Relaxed structures from a DFT study of interstitial H near the interface of Hf0.5Zr0.5O2/SiO2 on Si(001)

They can include metastable forms and reference structures, such as a clean host or a free molecule. Learned potentials proposed many of the starting structures, and made any amorphous part.

A periodic cell (H5Hf17O130Si122Zr16, net moment 1 μB), relaxed in r2SCAN:
290
Lattice="10.8885 0 0 0 10.8885 0 1.0861 -0.355 38.0228" pbc="T T T"
O 2.859 2.746 0.144
O 8.32 8.129 0.201
Si 4.036 3.873 0.289
Si 9.464 9.284 0.267
Si 1.597 1.748 0.417
Si 2.004 7.056 0.397
Si 4.103 9.395 0.417
Si 7.207 6.984 0.501
Si 7.514 1.814 0.573
Si 9.187 3.593 0.606
Si 0.242 8.162 1.55
Si 2.829 0.064 1.611
Si 8.487 0.035 1.717
Si 5.677 2.796 1.655
Si 3.034 5.473 1.733
Si 5.636 8.207 1.744
Si 8.314 5.398 1.8
Si 0.106 2.777 1.855
Si 4.274 1.39 2.975
Si 9.787 6.807 3.003
Si 1.533 9.546 3.001
Si 7.036 9.586 3.048
Si 1.562 4.168 3.076
Si 4.348 6.818 3.135
Si 9.787 1.308 3.196
Si 6.93 4.117 3.161
Si 5.63 0.039 4.385
Si 2.93 2.748 4.379
Si 8.351 2.718 4.443
Si 0.216 5.502 4.445
Si 2.914 8.202 4.389
Si 8.404 8.179 4.372
Si 0.259 -0.039 4.496
Si 5.649 5.479 4.539
Si 1.608 1.383 5.793
Si 6.981 1.375 5.784
Si 4.252 4.092 5.804
Si 9.733 4.103 5.779
Si 7.059 6.848 5.809
Si 1.569 6.858 5.785
Si 9.735 9.51 5.798
Si 4.286 9.555 5.766
Si 8.361 0.008 7.116
Si 0.213 2.738 7.136
Si 5.636 2.74 7.141
Si 2.91 5.482 7.137
Si 5.66 8.201 7.141
Si 2.95 0.028 7.164
Si 8.392 5.46 7.168
Si 0.204 8.17 7.166
Si 4.313 1.389 8.528
Si 9.715 1.371 8.48
Si 1.56 4.126 8.495
Si 6.997 4.093 8.502
Si 4.293 6.819 8.497
Si 9.743 6.818 8.542
Si 1.568 9.538 8.504
Si 7.026 9.557 8.507
Si 11.053 -0.012 9.835
Si 2.952 2.794 9.84
Si 5.691 0.033 9.873
Si 8.343 2.716 9.857
Si 5.646 5.455 9.867
Si 11.096 5.452 9.889
Si 2.947 8.188 9.862
Si 8.365 8.187 9.882
Si 1.558 1.39 11.079
Si 9.68 4.093 11.2
Si 1.581 6.828 11.225
Si 6.986 6.826 11.228
Si 4.351 9.543 11.204
Si 7.023 1.367 11.293
Si 4.313 4.112 11.278
Si 9.701 9.546 11.274
Si 2.964 0.095 12.406
Si 11.054 2.663 12.439
Si 2.959 5.519 12.612
Si 8.336 5.472 12.581
Si 5.675 8.188 12.639
Si 11.103 8.18 12.586
Si 8.323 -0.031 12.705
Si 5.672 2.735 12.665
Si 1.521 4.047 13.718
Si 1.665 9.615 13.748
Si 4.274 1.317 13.941
Si 9.778 1.333 13.937
Si 9.726 6.824 13.945
Si 7.009 4.131 14.032
Si 4.249 6.92 14.055
Si 6.993 9.489 14.166
Si 2.614 2.521 15.072
Si 10.933 5.191 15.084
Si 0.551 0.188 15.168
Si 8.72 2.98 15.195
Si 3.271 8.773 15.223
Si 5.843 5.765 15.323
Si 5.084 10.404 15.254
Si 8.228 7.854 15.472
O 1.56 1.392 15.622
O 9.839 4.091 15.691
O 7.048 6.77 15.78
H 0.838 5.818 16.164
O 3.044 3.344 16.407
O 8.149 2.21 16.518
O 11.184 10.239 16.56
H 5.356 -0.053 16.655
O 5.107 5.395 16.73
O 2.472 8.634 16.682
O 8.893 8.115 16.96
Si 1.269 9.35 17.529
O 6.45 3.543 17.944
Si 7.843 2.719 18.023
Si 2.566 3.39 17.952
O 10.001 5.921 17.981
O 1.043 3.987 18.065
Si 5.289 4.65 18.143
Si 9.767 7.512 18.199
O 11.211 8.241 18.227
O 9.206 3.478 18.51
O 2.642 1.901 18.552
O 3.797 4.213 18.645
Si 10.48 4.506 18.636
O 1.958 10.254 18.678
O 7.466 1.48 18.961
O 5.901 5.592 19.311
Si 2.049 0.755 19.505
O 8.994 7.749 19.633
O 11.439 1.253 19.902
O 6.648 10.069 19.975
O 10.717 4.764 20.207
Si 7.531 0.53 20.253
O 9.123 0.222 20.452
O 2.935 0.574 20.839
Si 6.353 5.202 20.821
Si 10.377 1.01 21.072
O 7.804 4.548 21.069
Si 9.187 8.002 21.23
Hf 5.979 8.806 21.314
O 5.272 4.146 21.453
O 6.348 6.668 21.534
O 7.082 1.214 21.636
O 10.375 8.95 21.588
O 3.25 5.738 21.725
Zr 9.7 4.456 21.814
O 10.017 2.398 21.897
O 4.133 8.223 21.918
O 7.844 8.589 22.044
O 9.318 6.596 22.084
O 2.82 3.131 22.155
Si 3.879 4.332 22.219
O 1.542 7.669 22.202
O 11.037 0.277 22.366
Si 3.014 7.169 22.42
O 5.378 10.281 22.565
Hf 3.135 1.029 22.742
O 11.284 4.787 23.146
Zr 0.682 9.223 23.158
O 2.583 9.974 23.316
Zr 7.577 6.64 23.369
Hf 6.583 0.856 23.525
O 4.863 1.92 23.528
O 1.606 1.79 23.771
O 3.844 4.519 23.893
O 6.449 4.999 23.851
Hf 10.429 1.528 23.989
O 8.414 1.977 24.02
O 8.851 4.879 23.954
O 3.345 7.172 24.084
O 5.869 7.606 24.105
Hf 1.814 3.811 24.187
Zr 4.445 9.208 24.164
Zr 10.448 6.025 24.743
O 11.479 7.845 24.73
O 8.758 7.472 24.805
O 6.333 10.141 24.838
O 10.591 10.617 24.811
Hf 5.011 5.906 25.01
O 3.791 0.286 25.138
Zr 7.518 3.615 25.058
O 10.979 3.059 25.288
O 6.526 1.715 25.508
O 1.408 5.478 25.458
Zr 4.482 2.279 25.679
O 2.653 3.05 25.948
O 5.579 4.042 26.006
Hf 2.143 7.317 26.078
O 3.736 8.71 26.085
O 6.709 6.301 26.338
O 3.779 6.044 26.574
O 9.825 5.988 26.634
O 8.564 9.7 26.735
Zr 6.643 -0.133 26.753
Hf 8.385 7.579 26.807
O 1.299 9.132 26.937
Hf 10.482 10.405 26.866
O 1.499 0.776 26.955
O 7.996 3.757 26.96
H 5.738 8.141 27.004
Zr 3.101 10.471 26.988
O 9.948 1.45 27.128
Hf 0.939 2.696 27.212
O 4.673 1.15 27.405
O 6.408 8.624 27.517
Zr 6.524 4.976 27.947
O 1.865 6.838 28.099
O 10.027 7.91 28.077
O 7.255 1.183 28.253
O 10.4 3.917 28.262
O 2.258 3.744 28.405
Hf 8.871 2.501 28.45
O 4.906 3.801 28.587
Zr 3.371 5.464 28.575
O 8.072 6.197 28.589
Hf 10.007 5.861 28.817
O 5.21 6.478 28.915
O 2.794 9.676 28.979
O 10.618 10.324 28.959
Zr 0.858 8.521 29.062
Zr 5.597 1.976 29.229
O 0.915 1.866 29.455
O 7.311 3.514 29.467
Hf 5.752 8.355 29.557
O 5.388 10.43 29.626
O 3.752 1.506 29.991
O 11.08 6.949 30.217
O 9.249 1.884 30.348
Hf 2.352 2.959 30.298
O 2.875 5.122 30.465
O 7.408 8.237 30.462
Hf 3.606 10.38 30.604
Zr 10.887 0.493 30.677
O 9.567 4.69 30.808
O 4.437 8.492 31.037
O 0.946 9.378 30.996
O 5.852 2.543 31.326
Zr 7.926 3.272 31.481
O 1.988 0.877 31.694
O 1.052 3.685 31.751
Si 10.584 4.522 32.041
Si 7.734 8.442 32.037
O 3.51 3.388 32.157
O 7.085 4.988 32.151
Hf 11.184 7.882 32.235
O 9.194 7.888 32.3
O 9.888 0.137 32.405
O 2.41 7.238 32.375
O 7.471 9.993 32.388
Si 4.848 2.623 32.606
Zr 2.521 5.193 32.57
O 7.8 1.74 32.735
O 11.236 5.831 32.717
O 3.233 9.863 32.802
O 6.531 7.632 32.862
Si 8.405 0.281 33.026
O 4.291 1.141 33.001
Si 2.776 0.503 33.089
O 4.748 5.988 33.068
Hf 4.057 7.979 33.102
O 9.759 3.623 33.153
Si 6.397 5.98 33.19
O 5.447 3.355 33.939
O 11.216 8.732 34.03
O 1.94 0.806 34.402
O 2.436 5.231 34.535
O 8.24 0.088 34.645
O 7.202 5.856 34.602
Si 9.986 3.463 34.812
O 3.406 7.646 34.951
O 11.512 2.908 35.151
O 8.793 2.533 35.344
O 9.261 7.493 35.335
O 3.487 2.579 35.418
O 9.649 4.936 35.375
Si 1.96 1.984 35.527
Si 5.114 2.837 35.465
Si 10.758 8.164 35.459
O 6.196 1.609 35.621
Si 8.498 6.082 35.567
Si 2.432 6.478 35.565
Si 7.807 1.273 35.654
O 11.814 7.001 35.851
O 5.438 3.845 36.709
O 10.807 9.255 36.693
O 1.868 1.295 36.992
O 2.861 5.897 37.021
O 7.874 6.014 37.066
O 8.157 0.81 37.152
H 5.835 9.606 37.225
H 10.76 3.659 37.299
O 4.107 7.901 37.972

A periodic cell (H5Hf17O130Si122Zr16, charge +1), relaxed in HSE06:
290
Lattice="10.8885 0 0 0 10.8885 0 1.0861 -0.355 38.0228" pbc="T T T"
O 2.865 2.724 0.145
O 8.33 8.112 0.205
Si 4.039 3.849 0.305
Si 9.47 9.268 0.285
Si 1.606 1.731 0.434
Si 2.011 7.056 0.402
Si 4.107 9.39 0.439
Si 7.212 6.976 0.513
Si 7.516 1.803 0.597
Si 9.182 3.576 0.633
Si 2.833 0.054 1.633
Si 0.247 8.15 1.565
Si 8.486 0.017 1.729
Si 5.676 2.781 1.675
Si 3.034 5.461 1.733
Si 8.313 5.389 1.815
Si 5.639 8.196 1.755
Si 0.11 2.763 1.864
Si 4.274 1.38 2.994
Si 9.789 6.796 3.014
Si 1.534 9.535 3.016
Si 1.565 4.159 3.083
Si 4.35 6.803 3.139
Si 7.038 9.573 3.06
Si 9.79 1.294 3.203
Si 6.929 4.108 3.173
Si 5.633 0.028 4.394
Si 2.931 2.741 4.389
Si 8.354 2.708 4.445
Si 2.918 8.19 4.394
Si 8.407 8.168 4.381
Si 0.218 5.491 4.451
Si 5.648 5.469 4.548
Si 0.26 10.839 4.507
Si 1.609 1.375 5.799
Si 6.985 1.366 5.788
Si 4.253 4.084 5.812
Si 9.736 4.093 5.782
Si 1.572 6.848 5.79
Si 7.061 6.839 5.815
Si 4.288 9.544 5.772
Si 9.737 9.501 5.806
Si 8.364 0.001 7.12
Si 0.215 2.731 7.139
Si 5.639 2.732 7.144
Si 2.912 5.475 7.141
Si 5.664 8.194 7.145
Si 2.954 0.02 7.166
Si 8.396 5.451 7.17
Si 0.208 8.162 7.169
Si 4.316 1.382 8.529
Si 9.717 1.365 8.482
Si 1.563 4.119 8.496
Si 7 4.085 8.502
Si 4.295 6.813 8.498
Si 9.746 6.811 8.542
Si 1.572 9.532 8.504
Si 7.029 9.551 8.508
Si 11.057 -0.018 9.832
Si 2.955 2.788 9.839
Si 5.695 0.028 9.872
Si 8.348 2.711 9.856
Si 5.649 5.448 9.863
Si 11.1 5.446 9.888
Si 2.952 8.184 9.861
Si 8.369 8.181 9.879
Si 1.561 1.384 11.074
Si 9.685 4.089 11.197
Si 1.585 6.825 11.222
Si 6.988 6.821 11.221
Si 4.355 9.539 11.201
Si 7.027 1.362 11.291
Si 4.316 4.109 11.274
Si 9.706 9.541 11.269
Si 2.968 0.091 12.401
Si 11.059 2.658 12.432
Si 2.966 5.519 12.606
Si 8.341 5.47 12.571
Si 5.681 8.184 12.632
Si 11.108 8.178 12.58
Si 8.329 -0.036 12.698
Si 5.675 2.732 12.657
Si 1.528 4.044 13.708
Si 1.669 9.612 13.744
Si 4.278 1.315 13.931
Si 9.783 1.33 13.929
Si 9.728 6.822 13.935
Si 7.014 4.129 14.019
Si 4.256 6.921 14.049
Si 7.001 9.483 14.154
Si 2.62 2.519 15.063
Si 10.931 5.184 15.064
Si 0.56 0.191 15.157
Si 8.724 2.979 15.183
Si 3.28 8.777 15.213
Si 5.092 10.401 15.232
Si 5.858 5.77 15.308
Si 8.235 7.852 15.466
O 1.565 1.396 15.61
O 9.839 4.09 15.68
O 7.058 6.771 15.777
H 0.825 5.804 16.156
O 3.044 3.331 16.411
O 8.162 2.218 16.521
H 5.367 -0.062 16.636
O 11.203 10.256 16.562
O 5.13 5.393 16.722
O 2.493 8.657 16.686
O 8.898 8.108 16.966
Si 1.288 9.369 17.522
Si 7.86 2.731 18.016
Si 2.581 3.397 17.951
O 6.466 3.547 17.959
O 10.031 5.939 18.008
O 1.063 4 18.092
Si 5.305 4.653 18.128
Si 9.788 7.529 18.195
O 11.223 8.268 18.231
O 9.215 3.499 18.516
O 2.653 1.922 18.587
O 3.816 4.221 18.639
Si 10.495 4.515 18.634
O 1.967 10.268 18.691
O 7.488 1.51 18.987
O 5.919 5.59 19.31
Si 2.054 0.765 19.513
O 9.028 7.76 19.652
O 11.439 1.258 19.911
O 6.652 10.098 20
O 10.707 4.755 20.219
Si 7.524 0.565 20.274
O 9.109 0.256 20.509
Si 6.351 5.213 20.819
O 2.923 0.592 20.866
Si 10.385 1.033 21.081
O 7.797 4.586 21.142
Si 9.188 8.004 21.243
Hf 5.978 8.803 21.294
O 5.26 4.176 21.463
O 6.318 6.673 21.543
O 7.045 1.232 21.661
O 3.215 5.775 21.678
O 10.329 8.981 21.662
Zr 9.713 4.479 21.818
O 10.029 2.417 21.924
O 4.131 8.25 21.931
O 7.825 8.56 22.048
O 9.326 6.607 22.121
O 2.815 3.148 22.151
Si 3.842 4.37 22.166
O 1.531 7.725 22.173
O 11.056 0.302 22.371
Si 2.99 7.202 22.387
O 5.433 10.248 22.611
Hf 3.119 1.059 22.76
O 11.274 4.806 23.176
Zr 0.686 9.253 23.159
O 2.596 9.99 23.318
Zr 7.566 6.644 23.354
Hf 6.571 0.858 23.543
O 4.868 1.924 23.6
O 1.595 1.832 23.768
O 3.817 4.575 23.834
O 6.471 5.035 23.936
Hf 10.434 1.561 23.971
O 8.403 1.964 24.041
O 8.849 4.87 23.982
O 3.303 7.189 24.062
O 5.829 7.588 24.102
Zr 4.432 9.199 24.148
Hf 1.822 3.831 24.204
O 11.441 7.848 24.714
O 10.626 -0.232 24.805
Zr 10.419 6.032 24.761
O 8.668 7.424 24.866
O 6.245 10.167 24.939
Hf 4.928 5.894 24.954
Zr 7.51 3.6 25.067
O 3.716 0.337 25.151
O 10.998 3.077 25.302
O 1.375 5.49 25.484
O 6.56 1.704 25.563
Zr 4.525 2.193 25.764
O 2.713 3.043 25.939
O 5.591 4.069 26.026
Hf 2.122 7.333 26.061
O 3.686 8.768 26.055
O 3.752 6.077 26.549
O 6.513 6.486 26.469
O 8.64 9.77 26.634
O 9.829 6.057 26.67
Zr 6.819 -0.222 26.801
O 1.485 0.804 26.939
H 6.019 7.222 26.885
Hf 8.423 7.642 26.883
O 1.273 9.143 26.937
Hf 10.561 10.489 26.858
O 7.985 3.826 26.957
Zr 3.035 10.469 26.97
O 9.952 1.505 27.131
Hf 0.942 2.745 27.214
O 4.732 0.89 27.403
O 6.476 8.824 27.624
Zr 6.482 4.867 28.028
O 1.892 6.894 28.1
O 9.987 7.951 28.143
O 7.282 1.176 28.222
O 10.396 3.954 28.26
O 2.259 3.795 28.381
Hf 8.889 2.539 28.467
O 4.915 3.668 28.584
Zr 3.348 5.507 28.566
O 8.035 6.199 28.565
Hf 9.971 5.879 28.859
O 5.222 6.432 28.894
O 10.648 10.351 28.945
O 2.813 9.692 28.95
Zr 0.861 8.54 29.075
Zr 5.613 1.845 29.309
O 0.925 1.903 29.44
O 7.317 3.507 29.481
Hf 5.777 8.374 29.509
O 5.42 10.502 29.75
O 3.728 1.5 29.953
O 11.099 6.96 30.2
O 9.264 1.898 30.334
Hf 2.375 2.994 30.279
O 2.903 5.131 30.437
O 7.4 8.233 30.461
Hf 3.591 10.375 30.62
Zr 10.909 0.513 30.671
O 9.577 4.692 30.818
O 4.428 8.501 30.994
O 0.956 9.386 30.976
O 5.87 2.504 31.333
Zr 7.947 3.268 31.517
O 1.982 0.87 31.687
O 1.08 3.709 31.731
Si 10.608 4.527 32.046
Si 7.749 8.431 32.029
O 3.54 3.406 32.117
O 7.09 4.959 32.166
O 9.212 7.877 32.261
Hf 11.201 7.89 32.252
O 9.904 0.136 32.365
O 2.431 7.234 32.36
O 7.503 9.977 32.397
Si 4.848 2.617 32.606
Zr 2.548 5.205 32.574
O 7.838 1.726 32.713
O 11.262 5.839 32.701
O 3.23 9.862 32.785
O 6.548 7.619 32.85
Si 8.435 0.267 33.028
O 4.271 1.139 32.968
Si 2.764 0.497 33.09
O 4.766 5.989 33.051
Hf 4.084 7.98 33.083
O 9.791 3.623 33.15
Si 6.413 5.972 33.198
O 5.442 3.333 33.938
O 11.199 8.742 34.028
O 1.935 0.8 34.399
O 2.466 5.249 34.512
O 8.277 0.09 34.64
O 7.219 5.858 34.6
Si 10.009 3.457 34.824
O 3.436 7.651 34.919
O 11.533 2.902 35.155
O 8.812 2.522 35.32
O 9.279 7.479 35.329
O 3.5 2.547 35.407
O 9.655 4.928 35.369
Si 1.972 1.965 35.543
Si 5.125 2.808 35.475
Si 10.765 8.164 35.468
O 6.221 1.591 35.592
Si 8.51 6.077 35.58
Si 2.462 6.494 35.555
Si 7.831 1.267 35.659
O 11.842 7.009 35.806
O 5.449 3.806 36.716
O 10.82 9.235 36.707
O 1.885 1.274 36.997
O 2.879 5.919 37.006
O 7.886 6.01 37.069
O 8.173 0.825 37.155
H 5.835 9.605 37.246
H 10.729 3.626 37.311
O 4.108 7.904 37.984

A periodic cell (H5Hf17O130Si122Zr16, charge +1), relaxed in HSE06:
290
Lattice="10.8885 0 0 0 10.8885 0 1.0861 -0.355 38.0228" pbc="T T T"
O 2.859 2.729 0.149
O 8.323 8.116 0.202
Si 4.03 3.856 0.312
Si 9.46 9.274 0.284
Si 1.595 1.74 0.437
Si 1.996 7.058 0.41
Si 4.095 9.389 0.438
Si 7.199 6.985 0.511
Si 7.505 1.807 0.591
Si 9.173 3.579 0.633
Si 2.823 0.056 1.63
Si 0.237 8.157 1.568
Si 8.477 0.022 1.726
Si 5.669 2.784 1.674
Si 3.024 5.464 1.738
Si 8.302 5.393 1.809
Si 5.63 8.202 1.758
Si 0.101 2.769 1.868
Si 4.267 1.38 2.991
Si 9.78 6.797 3.011
Si 1.528 9.539 3.016
Si 1.558 4.161 3.087
Si 4.344 6.805 3.141
Si 7.032 9.576 3.061
Si 9.783 1.295 3.202
Si 6.924 4.109 3.171
Si 5.628 0.03 4.394
Si 2.926 2.741 4.388
Si 8.349 2.709 4.444
Si 2.913 8.192 4.394
Si 8.402 8.169 4.38
Si 0.211 5.493 4.451
Si 5.644 5.469 4.548
Si 0.254 10.841 4.506
Si 1.606 1.374 5.798
Si 6.982 1.366 5.786
Si 4.251 4.082 5.811
Si 9.733 4.092 5.781
Si 1.569 6.848 5.788
Si 7.059 6.838 5.814
Si 4.286 9.544 5.771
Si 9.734 9.499 5.804
Si 8.361 0 7.117
Si 0.214 2.73 7.137
Si 5.638 2.73 7.143
Si 2.91 5.474 7.138
Si 5.662 8.192 7.143
Si 2.953 0.019 7.165
Si 8.394 5.45 7.168
Si 0.207 8.16 7.168
Si 4.317 1.378 8.528
Si 9.718 1.361 8.478
Si 1.563 4.115 8.494
Si 7.002 4.082 8.501
Si 4.295 6.809 8.494
Si 9.748 6.807 8.541
Si 1.573 9.528 8.502
Si 7.029 9.548 8.506
Si 11.058 -0.021 9.828
Si 2.957 2.785 9.836
Si 5.697 0.023 9.871
Si 8.351 2.706 9.852
Si 5.65 5.445 9.859
Si 11.103 5.442 9.887
Si 2.954 8.179 9.858
Si 8.371 8.178 9.876
Si 1.566 1.377 11.07
Si 9.691 4.081 11.194
Si 1.59 6.819 11.22
Si 6.991 6.816 11.216
Si 4.358 9.531 11.2
Si 7.032 1.356 11.287
Si 4.32 4.104 11.27
Si 9.71 9.536 11.265
Si 2.97 0.083 12.397
Si 11.068 2.651 12.43
Si 2.972 5.514 12.605
Si 8.344 5.463 12.562
Si 5.687 8.176 12.631
Si 11.113 8.173 12.575
Si 8.335 -0.042 12.694
Si 5.68 2.727 12.651
Si 1.539 4.036 13.707
Si 1.676 9.602 13.744
Si 4.286 1.306 13.922
Si 9.793 1.319 13.925
Si 9.734 6.812 13.924
Si 7.021 4.123 14.011
Si 4.265 6.911 14.051
Si 7.011 9.475 14.149
Si 2.632 2.507 15.057
Si 10.938 5.177 15.056
Si 0.569 0.181 15.16
Si 8.733 2.972 15.169
Si 3.294 8.77 15.21
Si 5.104 10.395 15.226
Si 5.868 5.758 15.31
Si 8.245 7.841 15.456
O 1.573 1.389 15.604
O 9.845 4.083 15.671
O 7.066 6.764 15.775
H 0.83 5.801 16.147
O 3.067 3.304 16.411
O 8.165 2.208 16.503
H 5.375 -0.065 16.629
O 11.223 10.253 16.572
O 5.153 5.37 16.727
O 2.515 8.657 16.687
O 8.922 8.092 16.95
Si 1.308 9.36 17.526
Si 2.593 3.372 17.947
Si 7.873 2.707 18.003
O 6.471 3.509 17.968
O 10.05 5.919 17.999
O 1.074 3.976 18.07
Si 5.316 4.623 18.132
Si 9.81 7.51 18.179
O 11.246 8.247 18.219
O 9.226 3.481 18.499
O 2.654 1.902 18.595
O 3.825 4.197 18.638
Si 10.509 4.492 18.619
O 1.982 10.248 18.708
O 7.529 1.47 18.962
O 5.929 5.553 19.319
Si 2.065 0.747 19.529
O 9.048 7.742 19.631
O 11.449 1.226 19.935
O 6.672 10.073 19.988
O 10.728 4.716 20.205
Si 7.546 0.539 20.258
O 9.123 0.218 20.523
Si 6.372 5.18 20.825
O 2.932 0.591 20.887
Si 10.394 0.997 21.103
O 7.825 4.558 21.134
Si 9.234 7.977 21.22
Hf 6.02 8.779 21.29
O 5.295 4.143 21.491
O 6.353 6.651 21.533
O 7.059 1.227 21.633
O 10.398 8.934 21.624
O 3.282 5.751 21.736
Zr 9.738 4.441 21.805
O 10.043 2.385 21.938
O 4.174 8.236 21.962
O 7.875 8.539 22.025
O 9.369 6.575 22.09
O 2.857 3.147 22.23
O 1.579 7.68 22.21
Si 3.909 4.355 22.253
O 11.044 0.263 22.403
Si 3.045 7.177 22.431
O 5.464 10.241 22.587
Hf 3.137 1.043 22.785
O 11.309 4.763 23.169
Zr 0.712 9.219 23.16
Zr 7.607 6.615 23.328
O 2.612 9.966 23.322
Hf 6.594 0.862 23.515
O 4.901 1.921 23.6
O 1.597 1.798 23.779
O 3.869 4.567 23.915
O 6.495 5.011 23.892
Hf 10.44 1.53 24.004
O 8.411 1.97 24.038
O 8.881 4.861 23.968
O 3.374 7.194 24.099
O 5.91 7.599 24.104
Zr 4.472 9.192 24.124
Hf 1.856 3.804 24.221
Zr 10.485 6.016 24.706
O 11.5 7.833 24.721
O 8.779 7.424 24.787
O 10.566 10.614 24.834
O 6.264 10.174 24.91
Hf 5.058 5.921 25.037
O 3.732 0.331 25.134
Zr 7.551 3.624 25.07
O 11.011 3.049 25.323
O 1.425 5.478 25.466
O 6.597 1.683 25.576
Zr 4.538 2.23 25.747
O 2.711 2.997 25.966
O 5.621 4.033 26.004
Hf 2.175 7.31 26.069
O 3.759 8.758 26.076
O 6.708 6.352 26.418
O 9.857 5.981 26.613
O 3.798 6.054 26.576
Zr 6.817 -0.089 26.749
Hf 8.445 7.468 26.784
O 8.516 9.67 26.751
O 1.44 0.76 26.94
O 1.31 9.134 26.922
Hf 10.496 10.399 26.883
O 8.003 3.778 26.972
H 5.276 8.619 26.952
Zr 3.03 10.491 26.953
O 9.899 1.429 27.141
Hf 0.94 2.704 27.238
O 4.728 0.95 27.393
O 5.962 9.002 27.541
Zr 6.529 4.956 27.979
O 1.927 6.872 28.098
O 10.066 7.904 28.064
O 7.257 1.177 28.268
O 10.407 3.924 28.262
O 2.249 3.783 28.392
Hf 8.881 2.529 28.476
O 4.926 3.743 28.563
Zr 3.399 5.472 28.578
O 8.111 6.182 28.577
Hf 10.04 5.868 28.848
O 5.232 6.477 28.928
O 2.851 9.701 28.933
O 10.643 10.315 28.956
Zr 0.899 8.524 29.057
Zr 5.593 1.91 29.315
O 0.916 1.883 29.434
O 7.315 3.503 29.488
Hf 5.659 8.413 29.562
O 5.382 10.555 29.834
O 3.702 1.549 29.95
O 11.13 6.965 30.197
O 9.271 1.895 30.346
Hf 2.337 3.009 30.298
O 2.882 5.138 30.445
O 7.36 8.313 30.385
Hf 3.543 10.43 30.633
Zr 10.89 0.507 30.67
O 9.581 4.707 30.811
O 4.36 8.518 31.023
O 1.004 9.398 30.965
O 5.847 2.542 31.343
Zr 7.933 3.288 31.505
O 1.965 0.903 31.7
O 1.058 3.728 31.756
Si 7.741 8.466 31.958
O 3.516 3.43 32.133
Si 10.588 4.552 32.058
O 7.079 4.977 32.162
O 9.21 7.917 32.167
Hf 11.198 7.918 32.24
O 9.898 0.133 32.37
O 2.41 7.256 32.387
O 7.493 10.001 32.37
Si 4.83 2.646 32.617
Zr 2.526 5.225 32.579
O 7.832 1.743 32.701
O 11.239 5.869 32.706
O 6.559 7.638 32.786
O 3.208 9.893 32.811
Si 8.422 0.282 33.017
O 4.253 1.168 32.98
Si 2.746 0.53 33.108
O 4.759 6.032 33.058
Hf 4.049 8.007 33.118
O 9.767 3.652 33.16
Si 6.407 6.008 33.178
O 5.425 3.36 33.949
O 11.172 8.754 34.023
O 1.908 0.832 34.41
O 2.452 5.262 34.518
O 8.25 0.105 34.629
O 7.198 5.903 34.589
Si 9.985 3.48 34.831
O 3.407 7.668 34.947
O 11.512 2.933 35.165
O 8.794 2.534 35.321
O 9.255 7.503 35.324
O 3.482 2.573 35.416
O 9.623 4.949 35.378
Si 5.109 2.829 35.482
Si 10.744 8.177 35.465
O 6.202 1.608 35.595
Si 1.951 1.997 35.554
Si 8.483 6.104 35.578
Si 2.434 6.5 35.568
Si 7.811 1.28 35.655
O 11.811 7.014 35.803
O 5.437 3.823 36.725
O 10.808 9.246 36.706
O 1.867 1.298 37.004
O 2.845 5.922 37.018
O 8.159 0.832 37.149
O 7.857 6.035 37.066
H 5.824 9.601 37.243
H 10.722 3.632 37.313
O 4.1 7.899 37.987
